Relaxed surfaces of Ti3Rh2Cd3 (P4/mmm)

Miller indices refer to the conventional cell with roughly a = 3.0 Å, c = 15.1 Å. A slab's termination, or an adsorbate's site, needn't be the most stable one. Unless it was free, the lattice is the bulk crystal's, which may come from another functional.

A (001) slab (3 Cd, 2 Rh and 3 Ti atoms, net moment 0.2 μB), relaxed in r2SCAN with the first 3 atoms held:
8
Lattice="2.9651 0 0 0 2.9651 0 0 0 28.1433" pbc="T T F"
Ti 0 0 11.869
Rh 1.483 1.483 13.666
Ti 0 0 15.233
Cd 0 0 7.305
Cd 1.483 1.483 9.692
Rh 1.483 1.483 16.811
Ti 0 0 18.588
Cd 1.483 1.483 20.71

A (001) slab (6 Cd, 4 Rh and 6 Ti atoms), relaxed in r2SCAN:
16
Lattice="2.9651 0 0 0 5.9302 0 0 0 30.4669" pbc="T T F"
Cd 0 0 7.611
Cd 1.483 1.523 9.717
Cd 1.483 4.407 9.717
Ti 0 0 11.885
Ti 0 2.965 11.888
Rh 1.483 1.479 13.662
Rh 1.483 4.451 13.662
Ti 0 0 15.235
Ti 0 2.965 15.232
Rh 1.483 1.486 16.804
Rh 1.483 4.444 16.804
Ti 0 0 18.579
Ti 0 2.965 18.582
Cd 1.483 1.441 20.751
Cd 1.483 4.489 20.751
Cd 0 2.965 22.857

A (001) slab (12 Cd, 8 Rh and 12 Ti atoms, net moment 0.8 μB), relaxed in r2SCAN:
32
Lattice="2.9651 0 0 0 11.8604 0 0 0 30.4669" pbc="T T F"
Cd 0 0.011 7.59
Cd 0 8.884 7.59
Cd 1.483 1.578 9.605
Cd 1.483 7.318 9.605
Cd 1.483 4.448 9.786
Cd 1.483 10.378 9.982
Ti 0 0.185 11.884
Ti 0 2.96 11.897
Ti 0 5.935 11.897
Ti 0 8.71 11.884
Rh 1.483 10.378 13.27
Rh 1.483 1.465 13.697
Rh 1.483 4.448 13.662
Rh 1.483 7.43 13.697
Ti 0 2.92 15.226
Ti 0 5.975 15.226
Ti 0 9.097 15.231
Ti 0 11.659 15.231
Rh 1.483 1.461 16.763
Rh 1.483 4.448 16.771
Rh 1.483 7.435 16.763
Rh 1.483 10.378 17.162
Ti 0 2.953 18.539
Ti 0 5.942 18.539
Ti 0 0.161 18.587
Ti 0 8.734 18.587
Cd 1.483 10.378 20.535
Cd 1.483 4.448 20.628
Cd 1.483 1.418 20.869
Cd 1.483 7.477 20.869
Cd 0 2.935 22.946
Cd 0 5.961 22.946
